Relaxed structures from a DFT study of Al in place of Hf paired with a vacancy of O at the 180° domain wall on (010) in polar orthorhombic (Pca21) HfO2

They can include metastable forms and reference structures, such as a clean host or a free molecule. Learned potentials proposed many of the starting structures, and made any amorphous part.

The defect with the wall at one place (AlHf55O111, charge +1), relaxed in r2SCAN+rVV10:
167
Lattice="5.0433 5.2312 0 -5.0433 5.2312 0 -0.0003 0.0004 35.0607" pbc="T T T"
O 1.183 1.253 0.225
O 1.183 6.484 0.225
O -1.338 6.602 0.224
O 3.706 6.602 0.224
Hf -0.039 2.801 1.148
Hf -2.561 5.056 1.149
Hf 2.482 5.057 1.149
Hf -0.039 8.033 1.147
O 1.831 3.291 2.115
O -0.689 4.57 2.114
O 4.354 4.57 2.115
O 1.831 8.522 2.115
O -0.674 1.956 2.887
O -3.195 5.907 2.887
O 1.848 5.907 2.888
O -0.674 7.188 2.887
Hf -0.011 0.184 3.833
Hf -0.011 5.416 3.833
Hf -2.532 7.681 3.834
Hf 2.511 7.681 3.834
O -1.278 3.862 4.804
O -3.798 4.007 4.804
O 1.244 4.006 4.804
O -1.278 9.093 4.804
O 1.253 1.395 5.222
O -1.268 6.474 5.222
O 3.775 6.475 5.222
O 1.253 6.626 5.223
Hf -0.012 2.8 6.158
Hf -2.534 5.073 6.161
Hf 2.51 5.072 6.161
Hf -0.012 8.031 6.161
O 1.822 3.319 7.16
O -0.697 4.556 7.161
O 4.347 4.557 7.16
O 1.824 8.55 7.161
O -0.684 1.947 7.891
O -3.202 5.929 7.891
O 1.843 5.925 7.895
O -0.68 7.181 7.893
Hf 0.004 0.194 8.844
Hf 0.005 5.417 8.845
Hf -2.518 7.695 8.846
Hf 2.529 7.691 8.843
O -1.262 3.856 9.834
O -3.783 4.022 9.837
O 1.256 4.019 9.841
O -1.263 9.101 9.835
O 1.275 1.413 10.237
O -1.245 6.48 10.241
O 1.278 6.643 10.245
O 3.801 6.478 10.257
Hf 0.005 2.803 11.191
Hf -2.512 5.083 11.17
Hf 2.525 5.086 11.183
Hf 0.011 8.046 11.161
O -3.218 3.338 12.209
O 1.834 3.331 12.19
O -0.676 4.566 12.174
O 4.353 4.555 12.208
O -3.2 5.938 12.887
O 1.879 5.943 12.921
O -0.658 7.187 12.899
O -0.669 1.961 12.963
Hf -2.456 7.69 13.832
Hf 0.027 0.198 13.872
Hf 0.019 5.449 13.85
Hf 2.528 7.719 13.883
O -1.244 3.904 14.83
O 1.282 4.044 14.848
O -3.77 4.071 14.909
O -1.241 9.098 14.903
O 1.326 1.441 15.197
O 1.28 6.676 15.241
O -1.235 6.437 15.255
O -1.196 1.293 15.41
Hf 0.103 2.876 16.044
Hf -2.559 5.105 16.267
Hf 2.568 5.082 16.277
Hf -0.013 8.021 16.251
O 1.763 3.348 17.222
O 1.778 8.55 17.233
O -0.82 4.268 17.32
O 4.289 4.539 17.366
O -3.602 5.988 17.85
O -0.875 6.995 17.81
O 1.711 5.997 17.853
Al -4.981 5.191 18.872
Hf -0.033 5.341 18.889
Hf -2.589 7.616 18.917
Hf 2.374 7.705 18.963
O 3.863 6.337 19.702
O 1.233 4 19.822
O 1.151 9.256 19.795
O -1.316 3.737 19.87
O -1.332 8.913 19.913
O -1.267 6.352 20.208
O 1.282 1.367 20.323
O 1.258 6.604 20.275
Hf 0.029 2.771 21.211
Hf -2.576 5.045 21.241
Hf 2.575 5.033 21.169
Hf -0.053 7.982 21.244
O 4.372 4.571 22.134
O 1.798 8.513 22.142
O 1.828 3.324 22.169
O -0.703 4.537 22.163
O -0.78 1.876 22.813
O -3.241 5.902 22.945
O 1.801 5.89 22.885
O -0.747 7.158 22.926
Hf -0.06 0.164 23.91
Hf -0.056 5.383 23.888
Hf 2.447 7.644 23.881
Hf -2.586 7.66 23.919
O 1.156 3.851 24.817
O -1.364 3.962 24.8
O 3.68 3.979 24.806
O 1.155 9.079 24.803
O 3.711 6.483 25.234
O 1.177 1.357 25.266
O -1.334 6.47 25.264
O 1.189 6.584 25.251
Hf -0.112 2.792 26.215
Hf -2.626 5.037 26.205
Hf 2.414 5.048 26.208
Hf -0.106 8.014 26.209
O -1.978 3.274 27.149
O 3.064 3.274 27.144
O 0.545 4.563 27.149
O 0.543 9.791 27.144
O 0.544 1.942 27.927
O -1.979 5.895 27.921
O 3.073 5.901 27.915
O 0.548 7.17 27.921
Hf -0.111 0.17 28.893
Hf -0.115 5.402 28.896
Hf -2.636 7.667 28.893
Hf 2.409 7.667 28.898
O 1.148 3.852 29.832
O -1.374 3.989 29.832
O 3.669 3.99 29.829
O 1.148 9.082 29.831
O 1.154 1.237 30.261
O 1.154 6.468 30.259
O -1.367 6.605 30.259
O 3.676 6.603 30.258
Hf -0.111 2.79 31.217
Hf -2.633 5.054 31.219
Hf 2.411 5.053 31.218
Hf -0.112 8.022 31.217
O -1.972 3.283 32.168
O 3.072 3.283 32.168
O 0.548 4.563 32.168
O 0.548 9.795 32.168
O 0.561 1.951 32.944
O -1.961 5.899 32.944
O 3.082 5.898 32.944
O 0.561 7.182 32.944
Hf -0.088 0.183 33.903
Hf -0.088 5.414 33.903
Hf -2.609 7.669 33.904
Hf 2.434 7.669 33.904
O -1.312 3.869 34.833
O -3.833 3.986 34.832
O 1.211 3.986 34.832
O -1.312 9.1 34.833
